Relaxed surfaces of ZrHfN2IBr (P2)

Miller indices refer to the conventional cell with roughly a = 7.3 Å, b = 9.6 Å, c = 8.2 Å, beta = 90.0°. A slab's termination, or an adsorbate's site, needn't be the most stable one. Unless it was free, the lattice is the bulk crystal's, which may come from another functional.

A (010) slab (8 Br, 8 Hf, 8 I, 16 N and 8 Zr atoms), relaxed in r2SCAN with the first 8 atoms held:
48
Lattice="7.3151 0 0 0.0045 8.2126 0 0 0 31.0325" pbc="T T F"
Br 5.469 2.037 13.646
Br 1.851 6.176 13.646
I 1.839 2.057 13.901
I 5.48 6.156 13.901
I 0 0 17.131
I 3.66 4.106 17.195
Br 3.658 0 17.386
Br 0.002 4.106 17.45
I 0 0 7.496
I 3.66 4.106 7.562
Br 3.658 0 7.762
Br 0.002 4.106 7.826
Zr 1.847 0.005 9.837
Zr 5.473 8.207 9.837
Hf 1.826 4.101 9.877
Hf 5.493 4.111 9.877
N 5.475 2.058 10.436
N 1.845 6.155 10.436
N 1.842 2.057 10.467
N 5.478 6.155 10.467
N 0 0 10.943
N 3.658 0 11.007
N 0.002 4.106 10.994
N 3.66 4.106 10.991
Zr 7.305 2.046 11.578
Hf 3.671 2.056 11.577
Zr 0.014 6.167 11.578
Hf 3.649 6.157 11.577
Zr 1.847 0.005 19.467
Hf 1.827 4.101 19.506
Hf 5.493 4.111 19.506
Zr 5.473 8.207 19.467
N 1.842 2.058 20.097
N 5.475 2.058 20.064
N 1.845 6.155 20.064
N 5.478 6.155 20.097
N 0 0 20.574
N 3.658 0 20.635
N 0.002 4.106 20.621
N 3.66 4.106 20.621
Zr 7.305 2.046 21.207
Hf 3.671 2.056 21.207
Zr 0.014 6.167 21.207
Hf 3.649 6.157 21.207
Br 5.468 2.037 23.269
Br 1.851 6.175 23.269
I 1.838 2.054 23.535
I 5.481 6.158 23.535
